Relaxed point defects in CaAl12O19 (P63/mmc)

Each is one defect in a periodic cell, named by the atoms that it adds and removes. Nearby atoms may have rearranged, and its site needn't be the most stable one. Unless it was free, the lattice is the bulk crystal's, which may come from another functional.

One O vacancy (Al72Ca6O113, charge -2), loosely relaxed in r2SCAN:
191
Lattice="8.3426 4.8166 0 0 9.6332 0 0 0 21.8186" pbc="T T T"
Al 2.828 4.851 0.001
Al 8.337 14.391 0
Al 2.428 1.807 0.579
Al 5.608 6.479 0.611
Al 8.316 11.168 0.611
O 1.506 5.558 1.143
O 7.065 5.552 1.141
O 5.471 8.182 1.138
O 4.176 10.433 1.148
O 6.77 10.441 1.138
O 5.587 3.243 1.209
O 2.975 3.454 1.207
O 4.117 5.637 1.154
O 2.768 7.989 1.209
O 1.279 10.142 1.206
O 8.298 12.882 1.154
Al 0.036 1.602 2.324
Al 1.411 3.988 2.328
Al 6.999 8.807 2.272
Al 4.129 8.857 2.343
Al 5.518 11.263 2.343
Al 4.227 4.029 2.4
Al 2.812 6.449 2.376
Al 1.405 8.774 2.4
Al 6.944 13.607 2.376
O 1.39 2.409 3.208
O 0.019 4.77 3.222
O 7.004 7.233 3.217
O 4.23 2.449 3.314
O 2.797 4.837 3.31
O 5.591 4.792 3.275
O 1.427 7.212 3.276
O 4.148 7.268 3.276
O 2.776 9.562 3.314
O 5.568 9.63 3.266
O 6.903 12.042 3.277
O 8.334 14.427 3.308
Al 5.58 6.438 4.148
Al 2.794 11.232 4.155
Al 8.338 11.217 4.15
Al 5.569 9.63 5.214
Al 2.784 4.818 5.288
Al 0.001 9.631 5.284
O 1.507 0.888 5.44
O 2.766 3.069 5.441
O 1.261 5.674 5.446
O 4.297 5.699 5.442
O 6.842 5.708 5.444
O 5.583 7.891 5.432
Ca 2.809 8.029 5.436
O 4.059 10.502 5.443
O 7.081 10.489 5.433
O 8.337 12.697 5.442
Ca 5.575 12.817 5.436
Ca 0 3.211 5.457
Al 2.78 1.606 6.726
Al 0.004 6.417 6.724
Al 5.569 6.423 6.724
O 1.366 2.423 7.648
O 4.198 2.423 7.642
O 0.001 4.786 7.648
O 5.566 4.788 7.642
O 1.418 7.237 7.643
O 4.15 7.242 7.64
O 6.98 7.24 7.648
O 2.782 9.604 7.642
O 6.928 12.053 7.641
O 2.784 4.817 7.667
O 0.002 9.632 7.668
O 5.564 9.632 7.685
Al 0.002 1.618 8.517
Al 1.381 4.008 8.517
Al 4.187 4.007 8.512
Al 2.785 6.436 8.512
Al 1.405 8.822 8.512
Al 4.162 8.825 8.514
Al 6.964 8.824 8.518
Al 5.562 11.25 8.514
Al 6.943 13.637 8.512
O 0.002 3.211 9.712
O 2.783 8.028 9.707
O 5.563 12.844 9.707
O 2.783 3.32 9.773
O 1.488 5.565 9.773
O 4.081 5.565 9.771
O 7.049 5.564 9.773
O 0.002 8.134 9.771
O 5.563 8.134 9.779
O 1.298 10.381 9.774
O 4.264 10.383 9.777
O 6.861 10.383 9.779
Al 2.781 1.607 10.3
Al 0.003 6.421 10.299
Al 5.565 6.421 10.299
Al 2.784 4.817 10.908
Al 0.002 9.631 10.908
Al 5.562 9.634 10.91
Al 0.001 3.211 11.521
Al 2.783 8.027 11.517
Al 5.564 12.843 11.517
O 0.001 1.496 12.039
O 1.486 4.068 12.039
O 4.079 4.067 12.038
O 2.784 6.313 12.037
O 1.298 8.884 12.038
O 4.265 8.885 12.04
O 6.859 8.884 12.041
O 5.562 11.131 12.04
O 7.048 13.7 12.038
O 2.781 1.606 12.106
O 0.002 6.421 12.106
O 5.564 6.421 12.106
Al 1.402 0.809 13.303
Al 2.782 3.198 13.302
Al 1.38 5.626 13.302
Al 4.185 5.626 13.304
Al 6.942 5.626 13.302
Al 0.002 8.013 13.304
Al 5.562 8.014 13.304
Al 4.159 10.443 13.305
Al 6.964 10.442 13.304
O 2.782 4.817 14.142
O 0.001 9.632 14.143
O 5.561 9.634 14.144
O 1.415 2.394 14.17
O 4.147 2.395 14.169
O 0.001 4.844 14.169
O 5.564 4.842 14.167
O 1.369 7.21 14.167
O 4.196 7.211 14.169
O 6.929 7.211 14.169
O 2.78 9.661 14.17
O 6.977 12.027 14.169
Al 0 3.211 15.093
Al 5.562 3.212 15.091
Al 2.78 8.027 15.091
Ca 2.764 1.616 16.396
O 0.001 1.744 16.373
O 1.271 3.944 16.373
O 4.299 3.952 16.371
Ca 5.57 6.435 16.402
O 2.785 6.565 16.378
O 1.507 8.75 16.371
O 4.047 8.759 16.372
O 7.071 8.762 16.372
Ca 8.337 11.224 16.403
O 5.561 11.382 16.372
O 6.83 13.572 16.378
Al 2.784 4.819 16.542
Al -0.001 9.629 16.541
Al 5.556 9.636 16.547
Al 5.561 3.211 17.667
Al 2.78 8.028 17.667
Al 8.334 8.033 17.678
O 1.411 2.397 18.546
O 4.123 2.407 18.536
O 2.789 4.828 18.523
O 6.901 7.201 18.528
O 5.54 9.645 18.515
O 2.758 9.675 18.536
O 8.338 9.688 18.529
O 8.336 14.435 18.522
O 5.568 4.858 18.559
O 1.357 7.197 18.559
O 4.215 7.222 18.563
O 6.976 12.004 18.562
Al 4.196 5.645 19.446
Al 4.129 10.46 19.437
Al 8.332 12.808 19.446
Al 1.391 0.829 19.459
Al 2.758 3.196 19.46
Al 1.362 5.616 19.46
Al 6.941 5.644 19.458
Al 5.591 8.026 19.478
Al 6.969 10.41 19.478
O 8.295 6.237 20.65
O 5.563 6.424 20.626
O 2.793 11.232 20.565
O 8.342 11.236 20.626
O 1.526 4.146 20.653
O 4.093 4.095 20.662
O 2.805 6.337 20.673
O 1.281 8.857 20.661
O 4.235 8.903 20.657
O 6.8 8.918 20.658
O 5.531 11.147 20.657
O 7.037 13.668 20.673
Al 5.544 3.205 21.224
Al 2.776 8.045 21.224
Al 0.264 3.059 21.639
Al 5.506 9.665 21.808

One O vacancy (Al72Ca6O113, charge -1, atomic moments summing to 0.4 μB), loosely relaxed in r2SCAN:
191
Lattice="8.3426 4.8166 0 0 9.6332 0 0 0 21.8186" pbc="T T T"
Al 5.55 9.64 0.002
Al 2.593 1.715 0.579
Al 5.577 6.451 0.617
Al 8.326 11.211 0.617
O 1.49 5.564 1.141
O 4.084 5.609 1.149
O 7.05 5.562 1.14
O 4.196 10.422 1.132
O 8.308 12.925 1.15
O 5.568 3.229 1.194
O 2.877 3.408 1.188
O 2.77 8.014 1.194
O 5.514 8.164 1.153
O 1.268 10.254 1.188
O 6.81 10.41 1.154
Al 1.375 4.018 2.362
Al 4.192 4.024 2.39
Al 8.333 6.434 2.361
Al 2.788 6.456 2.381
Al 1.393 8.808 2.39
Al 4.128 8.849 2.366
Al 6.967 8.823 2.369
Al 5.525 11.268 2.366
Al 6.926 13.625 2.381
O 1.37 2.421 3.194
O 6.976 7.24 3.25
O 4.201 2.446 3.285
O 2.776 4.839 3.301
O 5.563 4.8 3.257
O 8.321 4.81 3.301
O 1.406 7.233 3.257
O 4.135 7.263 3.267
O 2.764 9.59 3.285
O 5.548 9.642 3.283
O 8.342 9.607 3.25
O 6.901 12.054 3.267
Al 2.773 1.61 4.16
Al 5.551 6.433 4.167
Al 8.328 11.243 4.167
Al 2.769 4.826 5.331
Al 8.328 4.823 5.33
Al 5.549 9.641 5.329
O 1.491 0.899 5.435
O 2.749 3.076 5.435
O 1.253 5.697 5.446
O 4.286 5.698 5.443
O 6.817 5.702 5.446
O 5.56 7.892 5.442
O 4.034 10.516 5.444
O 7.068 10.507 5.442
O 8.332 12.707 5.442
Ca 5.555 3.209 5.465
Ca 2.778 8.032 5.465
Ca 8.331 8.033 5.522
Al 2.767 1.613 6.728
Al 5.554 6.426 6.733
Al 8.336 11.244 6.733
O 1.353 2.43 7.646
O 4.188 2.43 7.64
O 5.556 4.792 7.646
O 1.408 7.242 7.647
O 4.138 7.246 7.642
O 6.976 7.246 7.643
O 2.771 9.608 7.64
O 8.336 9.603 7.643
O 6.918 12.06 7.642
O 2.774 4.82 7.653
O 8.336 4.821 7.653
O 5.555 9.637 7.652
Al 1.375 4.013 8.522
Al 4.176 4.013 8.515
Al 6.936 4.011 8.516
Al 2.775 6.438 8.516
Al 8.336 6.436 8.523
Al 1.394 8.828 8.516
Al 4.153 8.83 8.514
Al 6.955 8.829 8.521
Al 5.553 11.255 8.514
O 5.556 3.213 9.707
O 2.776 8.032 9.708
O 8.338 8.031 9.711
O 1.292 0.751 9.771
O 2.777 3.322 9.771
O 1.481 5.566 9.772
O 4.073 5.569 9.77
O 7.044 5.568 9.772
O 5.557 8.14 9.769
O 4.262 10.384 9.769
O 6.853 10.384 9.77
O 8.338 12.956 9.77
Al 2.778 1.608 10.3
Al 5.559 6.425 10.299
Al 8.339 11.241 10.299
Al 2.78 4.818 10.91
Al 8.341 4.817 10.91
Al 5.559 9.635 10.909
Al 0 3.211 11.521
Al 5.562 3.211 11.518
Al 2.781 8.027 11.518
O 0.002 1.496 12.044
O 1.486 4.067 12.044
O 4.078 4.068 12.042
O 2.782 6.313 12.043
O 1.297 8.884 12.042
O 4.266 8.884 12.042
O 6.858 8.885 12.042
O 5.562 11.13 12.042
O 7.047 13.7 12.043
O 0.001 6.42 12.107
O 5.564 6.422 12.107
O 2.783 11.237 12.107
Al 2.785 3.197 13.299
Al 1.384 5.623 13.301
Al 4.187 5.624 13.301
Al 6.945 5.623 13.301
Al 0.004 8.012 13.301
Al 5.566 8.014 13.3
Al 1.404 10.439 13.299
Al 4.165 10.44 13.3
Al 6.966 10.439 13.3
O 1.423 2.389 14.172
O 0.004 4.844 14.172
O 2.786 4.814 14.158
O 5.567 4.845 14.173
O 1.368 7.206 14.173
O 4.203 7.208 14.17
O 6.93 7.207 14.172
O 0.004 9.63 14.158
O 5.566 9.631 14.159
O 2.785 9.663 14.174
O 4.148 12.023 14.174
O 6.983 12.023 14.171
Al 0.008 3.207 15.085
Al 2.788 8.023 15.084
Al 5.569 12.841 15.084
Ca 2.781 1.607 16.349
O 0.01 1.739 16.371
O 1.28 3.938 16.371
O 4.308 3.935 16.372
Ca 0.005 6.402 16.368
Ca 5.582 6.43 16.368
O 2.795 6.561 16.376
O 1.527 8.751 16.372
O 4.06 8.754 16.375
O 7.086 8.752 16.373
O 5.572 11.373 16.375
O 6.839 13.565 16.376
Al 2.796 4.813 16.49
Al 0.012 9.622 16.49
Al 5.573 9.627 16.491
Al 0.01 3.205 17.664
Al 2.798 8.02 17.659
Al 5.577 12.834 17.659
O 1.435 2.383 18.541
O 2.806 4.818 18.517
O 0.014 4.856 18.538
O 6.925 7.193 18.537
O 0.012 9.61 18.517
O 5.578 9.624 18.543
O 5.58 4.843 18.562
O 1.377 7.196 18.562
O 4.227 7.211 18.565
O 2.788 9.655 18.556
O 4.156 12.025 18.556
O 6.992 12.001 18.565
Al 2.783 3.19 19.44
Al 1.386 5.613 19.44
Al 4.208 5.631 19.437
Al 6.956 5.626 19.44
Al 0.008 7.99 19.437
Al 1.41 10.445 19.44
Al 4.162 10.442 19.434
Al 5.604 8.002 19.467
Al 6.996 10.412 19.467
O 1.53 4.125 20.638
O 8.317 6.246 20.637
O 0.011 6.418 20.631
O 5.571 6.415 20.631
O 2.809 11.223 20.583
O 4.093 4.078 20.67
O 2.811 6.323 20.671
O 1.296 8.867 20.67
O 4.282 8.882 20.673
O 6.892 8.866 20.709
O 5.572 11.118 20.673
O 7.053 13.671 20.671
Al 2.792 8.036 21.203
Al 5.56 12.832 21.203
Al 0.161 3.119 21.457
Al 2.804 4.836 21.811
Al 8.338 14.42 21.811

N in place of one O atom (Al72Ca6NO113, charge +1), loosely relaxed in r2SCAN:
192
Lattice="8.3426 4.8166 0 0 9.6332 0 0 0 21.8186" pbc="T T T"
Al 2.738 1.631 0.607
Al 5.537 6.462 0.603
Al 8.328 11.264 0.591
O 1.251 0.776 1.135
O 1.463 5.584 1.126
O 4.049 5.598 1.133
O 7.004 5.58 1.144
O 5.532 8.182 1.14
O 6.837 10.421 1.138
O 8.288 12.974 1.145
O 2.765 3.344 1.186
O 8.318 8.049 1.191
O 2.749 8.06 1.173
O 4.243 10.463 1.196
O 5.474 3.206 1.28
Al 2.749 6.512 2.335
Al 1.331 4.031 2.368
Al 4.15 4.101 2.375
Al 6.908 4.056 2.423
Al 8.311 6.458 2.381
Al 1.345 8.834 2.362
Al 6.93 8.843 2.378
Al 4.134 8.866 2.385
Al 5.618 11.259 2.371
O 2.738 4.907 3.236
O 1.376 7.256 3.233
O 4.12 7.29 3.249
O 2.723 9.614 3.215
O 8.302 9.63 3.246
O 5.531 9.685 3.249
O 1.313 2.457 3.293
O 5.517 4.837 3.267
O 8.322 4.845 3.261
O 6.954 7.266 3.251
O 6.873 12.107 3.31
O 4 2.625 3.572
Al 5.554 6.47 4.166
Al 2.629 11.101 4.191
Al 8.333 11.255 4.171
N 3.38 3.073 5.062
Al 2.856 4.886 5.14
O 1.275 5.621 5.418
O 4.264 5.872 5.438
Ca 8.202 8.074 5.418
O 1.48 0.952 5.503
O 6.812 5.632 5.465
O 0.055 7.874 5.477
O 5.697 7.892 5.473
Ca 2.855 7.965 5.506
O 3.941 10.242 5.479
O 7.065 10.526 5.478
Al 0.014 9.628 5.613
Al 5.564 9.624 5.64
Ca 5.735 12.9 5.562
Al 0.042 6.386 6.75
Al 5.59 6.411 6.749
Al 2.851 11.08 6.787
O 1.447 2.406 7.603
O 5.58 4.745 7.63
O 0.019 4.75 7.641
O 2.82 4.771 7.635
O 0.031 9.603 7.621
O 5.585 9.606 7.636
O 4.23 11.996 7.622
O 1.456 7.195 7.652
O 4.19 7.223 7.672
O 7.027 7.208 7.653
O 2.792 9.525 7.699
O 6.959 12.041 7.663
Al 0.063 1.604 8.513
Al 1.418 3.984 8.498
Al 4.199 3.961 8.509
Al 2.823 6.386 8.516
Al 7.004 8.786 8.543
Al 5.6 11.23 8.546
Al 6.954 13.624 8.548
Al 1.42 8.757 8.563
Al 4.184 8.78 8.577
O 0.042 3.178 9.705
O 2.804 7.99 9.74
O 5.58 12.813 9.713
O 2.814 3.289 9.762
O 1.513 5.53 9.76
O 4.103 5.53 9.764
O 7.072 5.532 9.756
O 0.025 8.118 9.765
O 5.598 8.118 9.771
O 1.312 10.357 9.757
O 4.297 10.35 9.767
O 6.881 10.35 9.764
Al 0.03 6.393 10.294
Al 5.585 6.394 10.294
Al 2.803 11.211 10.299
Al 2.803 4.789 10.906
Al 0.018 9.618 10.915
Al 5.588 9.612 10.922
Al 0.023 3.192 11.529
Al 5.576 12.826 11.538
Al 2.797 8.003 11.553
O 0.014 1.474 12.045
O 1.508 4.051 12.047
O 1.305 8.873 12.048
O 6.876 8.87 12.048
O 5.579 11.106 12.048
O 7.065 13.688 12.045
O 4.087 4.051 12.05
O 2.797 6.282 12.051
O 0.016 6.406 12.094
O 5.577 6.405 12.095
O 4.29 8.87 12.051
O 2.795 11.218 12.097
Al 2.792 3.18 13.297
Al 1.388 5.614 13.292
Al 4.196 5.613 13.296
Al 6.946 5.615 13.294
Al 0.011 7.997 13.296
Al 5.574 7.995 13.298
Al 1.417 10.431 13.298
Al 4.167 10.431 13.296
Al 6.982 10.432 13.298
O 1.427 2.379 14.165
O 0.013 4.833 14.158
O 2.79 4.803 14.192
O 5.571 4.832 14.157
O 1.378 7.198 14.155
O 4.207 7.197 14.163
O 6.938 7.198 14.16
O 0.008 9.622 14.187
O 2.791 9.647 14.157
O 5.573 9.622 14.188
O 4.157 12.013 14.159
O 6.989 12.014 14.164
Al 0.006 3.203 15.076
Al 2.786 8.019 15.077
Al 5.567 12.836 15.077
Al 2.777 4.816 16.292
Al 8.337 4.816 16.303
Al 5.557 9.634 16.294
Ca 2.782 1.608 16.386
O 1.261 3.941 16.359
O 4.291 3.939 16.355
O 6.819 3.943 16.36
Ca 5.565 6.418 16.385
O 2.776 6.566 16.36
O 8.334 6.566 16.36
O 1.511 8.759 16.355
O 4.041 8.761 16.359
O 7.073 8.761 16.354
Ca 8.341 11.235 16.386
O 5.554 11.383 16.36
Al 5.545 3.22 17.645
Al 2.765 8.038 17.642
Al 8.327 8.035 17.642
O 1.394 2.404 18.565
O 4.123 2.406 18.562
O 2.764 4.826 18.56
O 8.315 4.827 18.559
O 5.538 4.862 18.558
O 1.343 7.223 18.555
O 4.173 7.231 18.571
O 6.904 7.225 18.557
O 5.541 9.65 18.564
O 2.758 9.674 18.564
O 8.325 9.673 18.558
O 6.955 12.038 18.564
Al 1.375 0.821 19.426
Al 2.758 3.209 19.426
Al 1.36 5.64 19.419
Al 4.162 5.644 19.426
Al 6.913 5.642 19.425
Al 5.543 8.031 19.427
Al 4.136 10.458 19.427
Al 6.946 10.457 19.425
Al 8.318 12.841 19.424
O 2.754 1.623 20.632
O 5.537 6.448 20.625
O 8.323 11.253 20.617
O 1.468 4.077 20.689
O 4.05 4.083 20.703
O 7.005 4.08 20.7
O 2.756 6.328 20.678
O 8.307 6.325 20.681
O 1.255 8.902 20.684
O 4.239 8.922 20.698
O 6.83 8.91 20.687
O 5.534 11.153 20.701
Al 5.525 3.225 21.229
Al 2.751 8.05 21.175
Al 8.315 8.044 21.188
Al 2.752 4.838 21.808
Al 8.3 4.837 21.812
Al 5.535 9.666 21.813

N in place of one O atom (Al72Ca6NO113, charge +3), loosely relaxed in r2SCAN:
192
Lattice="8.3426 4.8166 0 0 9.6332 0 0 0 21.8186" pbc="T T T"
Al 2.79 4.825 0.004
Al 0.012 9.639 0.005
Al 2.778 1.622 0.606
Al 0.011 6.417 0.606
Al 5.566 6.427 0.609
O 1.304 0.753 1.203
O 0.024 3.22 1.241
O 5.541 3.22 1.221
O 2.784 3.34 1.207
O 1.506 5.568 1.205
O 4.079 5.566 1.194
O 7.059 5.572 1.189
O 2.773 8.009 1.22
O 0.006 8.131 1.202
O 5.575 8.15 1.18
O 4.261 10.391 1.192
O 6.856 10.397 1.186
Al 0.02 1.624 2.389
Al 1.388 4.027 2.397
Al 4.193 4.019 2.393
Al 6.926 4.046 2.362
Al 2.8 6.442 2.394
Al 1.399 8.776 2.385
Al 4.187 8.797 2.353
Al 6.977 8.85 2.378
Al 5.515 11.274 2.375
O 1.422 2.429 3.316
O 4.156 2.453 3.346
O 0.01 4.84 3.277
O 5.567 4.796 3.294
O 4.163 7.245 3.28
O 7.01 7.265 3.288
O 2.801 9.504 3.274
O 0.024 9.624 3.326
O 5.564 9.663 3.32
O 6.84 12.12 3.284
O 2.819 4.838 3.397
O 1.429 7.19 3.364
Al 5.587 6.442 4.129
Al 2.794 11.07 4.074
Al 8.199 11.316 4.058
Al 3.008 4.887 5.446
N 1.862 3.42 5.454
O 1.249 4.577 5.454
O 6.883 5.686 5.455
O 4.403 5.785 5.455
O 0.047 7.809 5.455
Ca 7.928 7.842 5.456
O 5.568 7.946 5.455
Ca 2.952 8.166 5.456
Al 0.072 9.606 5.456
Al 5.577 9.712 5.455
O 1.625 10.445 5.455
O 7.146 10.546 5.455
O 4.04 10.623 5.455
Ca 5.787 12.906 5.456
Al 5.587 6.442 6.78
Al 2.793 11.07 6.836
Al 8.199 11.316 6.852
O 2.818 4.837 7.512
O 1.429 7.19 7.545
O 1.421 2.428 7.594
O 4.157 2.453 7.564
O 0.009 4.84 7.633
O 5.567 4.795 7.615
O 4.162 7.245 7.629
O 7.01 7.265 7.622
O 2.801 9.504 7.635
O 0.023 9.624 7.584
O 5.563 9.663 7.59
O 6.84 12.119 7.626
Al 0.02 1.624 8.521
Al 1.389 4.027 8.512
Al 4.192 4.019 8.515
Al 6.926 4.046 8.548
Al 2.8 6.441 8.514
Al 1.399 8.776 8.525
Al 6.977 8.85 8.532
Al 5.515 11.274 8.535
Al 4.187 8.797 8.557
O 1.304 0.752 9.707
O 0.024 3.22 9.669
O 5.541 3.22 9.688
O 2.784 3.34 9.702
O 1.506 5.568 9.705
O 4.079 5.566 9.715
O 7.059 5.572 9.721
O 2.773 8.008 9.689
O 0.005 8.131 9.707
O 5.575 8.15 9.729
O 4.261 10.391 9.718
O 6.856 10.397 9.724
Al 2.778 1.622 10.304
Al 0.01 6.417 10.304
Al 5.565 6.427 10.3
Al 2.789 4.824 10.905
Al 0.012 9.639 10.905
Al 5.57 9.646 10.913
Al 0.008 3.218 11.53
Al 5.562 3.218 11.541
Al 2.785 8.028 11.54
O 0.007 1.498 12.007
O 1.495 4.078 12.01
O 4.073 4.077 12.016
O 7.058 4.075 12.005
O 2.787 6.31 12.017
O 1.296 8.894 12.01
O 4.275 8.894 12.011
O 6.862 8.895 12.012
O 5.565 11.131 12.017
O 2.784 1.615 12.081
O 0.009 6.426 12.081
O 5.567 6.427 12.079
Al 1.408 0.818 13.295
Al 2.785 3.202 13.297
Al 1.383 5.633 13.297
Al 4.189 5.633 13.297
Al 6.943 5.633 13.292
Al 0.005 8.018 13.294
Al 5.567 8.017 13.295
Al 6.972 10.449 13.298
Al 4.162 10.45 13.297
O 1.414 2.403 14.144
O 4.155 2.402 14.147
O 0.006 4.847 14.148
O 5.568 4.844 14.142
O 1.376 7.221 14.144
O 4.197 7.219 14.146
O 6.938 7.219 14.142
O 2.785 9.661 14.142
O 6.977 12.037 14.143
O 0.004 0.006 14.156
O 2.785 4.822 14.164
O 5.567 9.638 14.16
Al 0.005 3.217 15.08
Al 5.567 3.217 15.081
Al 2.786 8.035 15.081
Al 0.005 0.007 16.364
Ca 2.787 1.612 16.364
O 0.002 1.755 16.364
O 1.271 3.947 16.364
O 4.303 3.95 16.364
O 6.834 3.949 16.364
Al 2.786 4.823 16.363
Ca 0.007 6.428 16.364
Ca 5.571 6.428 16.364
O 2.784 6.573 16.364
O 1.52 8.767 16.364
O 4.051 8.768 16.364
O 7.08 8.762 16.364
Al 5.567 9.639 16.363
O 5.569 11.389 16.364
Al 0.005 3.217 17.648
Al 5.568 3.218 17.647
Al 2.786 8.035 17.647
O 0.004 0.007 18.572
O 1.415 2.404 18.584
O 4.155 2.403 18.581
O 0.006 4.847 18.58
O 2.785 4.823 18.564
O 5.568 4.844 18.586
O 1.377 7.221 18.584
O 4.197 7.22 18.583
O 6.939 7.219 18.586
O 5.567 9.638 18.569
O 2.785 9.662 18.586
O 6.977 12.037 18.585
Al 1.408 0.818 19.433
Al 2.786 3.203 19.431
Al 1.383 5.633 19.431
Al 4.189 5.633 19.431
Al 6.943 5.634 19.436
Al 0.006 8.018 19.434
Al 5.567 8.017 19.433
Al 6.972 10.449 19.43
Al 4.163 10.451 19.431
O 2.785 1.616 20.647
O 0.01 6.427 20.647
O 5.567 6.428 20.649
O 0.008 1.498 20.721
O 1.496 4.079 20.719
O 4.074 4.077 20.712
O 7.059 4.076 20.723
O 2.787 6.311 20.711
O 1.297 8.894 20.719
O 4.276 8.895 20.718
O 6.863 8.896 20.716
O 5.565 11.132 20.711
Al 0.009 3.218 21.198
Al 5.563 3.218 21.187
Al 2.785 8.029 21.187
Al 5.57 9.647 21.815

N in place of one O atom (Al72Ca6NO113, atomic moments summing to 0.7 μB), loosely relaxed in r2SCAN:
192
Lattice="8.3426 4.8166 0 0 9.6332 0 0 0 21.8186" pbc="T T T"
Al 2.767 1.607 0.611
Al 5.547 6.423 0.607
Al 8.332 11.237 0.607
O 1.28 0.746 1.123
O 2.767 3.327 1.145
O 1.477 5.561 1.138
O 4.06 5.564 1.138
O 7.032 5.564 1.127
O 5.546 8.139 1.127
O 4.255 10.385 1.133
O 6.847 10.381 1.13
O 8.327 12.952 1.127
O 5.546 3.21 1.193
O 2.768 8.026 1.182
O 8.326 8.031 1.18
Al 1.358 3.999 2.371
Al 4.18 4.004 2.378
Al 6.928 4.005 2.386
Al 8.318 6.429 2.372
Al 2.769 6.455 2.365
Al 1.383 8.826 2.376
Al 4.152 8.828 2.381
Al 6.95 8.827 2.374
Al 5.546 11.251 2.396
O 1.331 2.416 3.244
O 8.327 4.815 3.241
O 2.766 9.597 3.246
O 5.554 9.632 3.243
O 4.18 2.429 3.271
O 2.77 4.833 3.267
O 5.549 4.789 3.257
O 1.402 7.243 3.251
O 4.131 7.247 3.257
O 6.965 7.243 3.251
O 8.333 9.597 3.261
O 6.91 12.057 3.263
Al 5.558 6.431 4.165
Al 2.742 11.211 4.162
Al 8.326 11.248 4.167
Al 2.782 4.875 5.277
O 1.257 5.707 5.44
O 4.304 5.715 5.443
Ca 2.774 8.1 5.43
Ca 8.255 8.071 5.393
N 2.787 3.048 5.45
O 6.823 5.68 5.464
O 5.6 7.883 5.466
O 1.526 10.448 5.463
O 4.043 10.454 5.469
O 7.084 10.492 5.469
O 8.313 12.699 5.468
Ca 5.63 12.88 5.48
Al 8.337 4.813 5.58
Al 5.569 9.629 5.592
Al 0.018 6.419 6.748
Al 5.564 6.422 6.746
Al 2.82 11.221 6.755
O 1.38 2.419 7.646
O 5.574 4.774 7.649
O 0.007 9.629 7.63
O 5.579 9.628 7.636
O 0.01 4.786 7.659
O 2.794 4.825 7.689
O 1.43 7.245 7.655
O 4.164 7.242 7.667
O 6.99 7.235 7.66
O 2.797 9.596 7.676
O 4.231 12.04 7.676
O 6.943 12.054 7.667
Al 0.017 1.625 8.526
Al 1.397 4.006 8.516
Al 4.189 4.003 8.524
Al 2.794 6.434 8.526
Al 1.418 8.817 8.539
Al 4.171 8.815 8.545
Al 6.987 8.814 8.537
Al 6.944 13.637 8.543
Al 5.586 11.253 8.551
O 0.014 3.207 9.724
O 2.793 8.025 9.733
O 5.582 12.843 9.735
O 2.793 3.316 9.783
O 1.496 5.565 9.786
O 4.093 5.562 9.788
O 7.065 5.56 9.769
O 0.013 8.143 9.773
O 5.58 8.141 9.776
O 1.302 10.377 9.768
O 4.288 10.37 9.78
O 6.866 10.376 9.775
Al 0.012 6.423 10.297
Al 5.576 6.42 10.297
Al 2.795 11.233 10.293
Al 2.793 4.815 10.913
Al 0.012 9.634 10.916
Al 5.576 9.629 10.922
Al 0.014 3.211 11.536
Al 2.791 8.023 11.542
Al 5.571 12.845 11.543
O 0.011 1.49 12.055
O 1.5 4.07 12.061
O 4.08 4.07 12.064
O 2.791 6.304 12.063
O 0.006 6.424 12.105
O 5.575 6.422 12.105
O 1.301 8.887 12.056
O 4.282 8.883 12.06
O 6.866 8.887 12.059
O 5.572 11.122 12.059
O 2.79 11.233 12.102
O 7.062 13.705 12.058
Al 2.788 3.193 13.298
Al 1.383 5.628 13.298
Al 4.194 5.627 13.3
Al 6.946 5.628 13.3
Al 0.007 8.01 13.301
Al 5.57 8.009 13.303
Al 1.414 10.443 13.301
Al 4.165 10.443 13.3
Al 6.975 10.444 13.303
O 1.425 2.391 14.168
O 0.009 4.847 14.169
O 2.787 4.815 14.2
O 5.569 4.845 14.167
O 1.373 7.21 14.165
O 4.207 7.207 14.172
O 6.935 7.21 14.166
O 0.007 9.633 14.194
O 5.569 9.632 14.196
O 2.789 9.661 14.167
O 4.153 12.026 14.165
O 6.985 12.026 14.17
Al 0.005 3.21 15.079
Al 2.786 8.027 15.08
Al 5.566 12.844 15.08
Al -0.001 -0.001 16.325
Al 2.78 4.816 16.296
Al 5.561 9.633 16.32
O 1.265 3.941 16.359
O 4.295 3.941 16.357
O 6.825 3.943 16.361
Ca 0.003 6.42 16.395
Ca 5.563 6.42 16.394
O 2.778 6.565 16.358
O 8.342 6.566 16.36
O 1.515 8.757 16.359
O 4.045 8.758 16.361
O 7.078 8.758 16.358
Ca 2.783 11.239 16.395
O 5.558 11.383 16.359
Al 5.554 3.211 17.644
Al 2.774 8.027 17.643
Al 8.337 8.027 17.643
O 8.333 4.816 18.543
O 1.353 7.208 18.55
O 6.913 7.208 18.549
O 5.553 9.634 18.544
O 1.409 2.393 18.555
O 4.134 2.392 18.551
O 2.773 4.816 18.552
O 5.552 4.849 18.552
O 4.189 7.21 18.555
O 2.771 9.666 18.552
O 8.335 9.664 18.553
O 6.972 12.024 18.552
Al 1.392 0.81 19.426
Al 2.772 3.197 19.426
Al 1.37 5.626 19.425
Al 4.174 5.627 19.426
Al 6.93 5.626 19.424
Al 5.552 8.014 19.425
Al 4.15 10.444 19.426
Al 6.956 10.443 19.425
Al 8.334 12.829 19.424
O 2.77 1.608 20.621
O 5.549 6.422 20.618
O 8.335 11.237 20.618
O 1.477 4.069 20.676
O 4.064 4.069 20.678
O 7.037 4.068 20.671
O 2.77 6.311 20.675
O 8.329 6.309 20.669
O 1.281 8.886 20.668
O 4.257 8.89 20.671
O 6.842 8.888 20.669
O 5.552 11.128 20.672
Al 5.551 3.21 21.201
Al 2.77 8.03 21.191
Al 8.329 8.027 21.191
Al 2.769 4.817 21.812
Al 8.328 4.815 21.81
Al 5.55 9.637 21.813
